Sr2Ta3O8 (C2/m)

This crystal was built from Sr2V3O8 (C2/m; itself a constructed crystal) by replacing V by Ta.

How was it computed?
The geometry is from r2SCAN (VASP, 520 eV cutoff) under symmetry constraints. Values from PBEsol (VASP) and the machine-learned potential MACE-MPA-0 follow a separate relaxation.

Computing times, on virtual CPUs of a shared Intel Xeon server
Method | k-points | One run
r2SCAN (VASP) | 6×6×7 | 3.4 min on 8 CPUs
PBEsol (VASP) | 6×6×7 | 2.8 min on 4 CPUs
SCAN+rVV10 (VASP) | 6×6×7 | 6.6 min on 4 CPUs
MACE-MPA-0 | n/a | under 1 s on 1 CPU
One run is the wall time to compute the 13-atom cell from scratch, at fixed geometry with those k-points, plus any analysis of its bands, orbitals and charges, which differs between methods.

A machine-learned potential finds that this structure, once disturbed, distorts and gains at least 31 meV per atom. The density of states is a broadened average over interpolated bands, and can be 20% or more from the value at the Fermi level itself. A review of the runs doubts the band gap and density of states from PBEsol (VASP), r2SCAN (VASP) and SCAN+rVV10 (VASP), as a missing or small moment may come from starting with too little spin, or none.

Where are the atoms?
data_Sr2Ta3O8
_symmetry_space_group_name_H-M 'C2/m'
_symmetry_Int_Tables_number 12
_cell_length_a 12.042
_cell_length_b 6.362
_cell_length_c 5.217
_cell_angle_alpha 90
_cell_angle_beta 109.65
_cell_angle_gamma 90
loop_
_atom_site_label
_atom_site_fract_x
_atom_site_fract_y
_atom_site_fract_z
O1 0.0981 0 0.4092
O2 0.3982 0 0.5387
O3 0.3938 0.2889 0.1084
Ta1 0 0 0
Ta2 0 0.2567 0.5
Sr1 0.7214 0 0.1669

What does the calculation predict?
Property | r2SCAN | PBEsol | MACE-MPA-0
Formation energy (eV/atom) | −2.961 | −2.809 | n/a
Volume per atom (Å³) | 14.48 | 14.23 | 14.53
Density of states within 0.4 eV of E_F (states/eV per atom) | 0.30 | 0.35 | n/a

It has no band gap in r2SCAN, and the states at the Fermi level are mainly Ta d.

What is known of its stability?
At 0 K, MACE-MPA-0 finds it unstable against strain.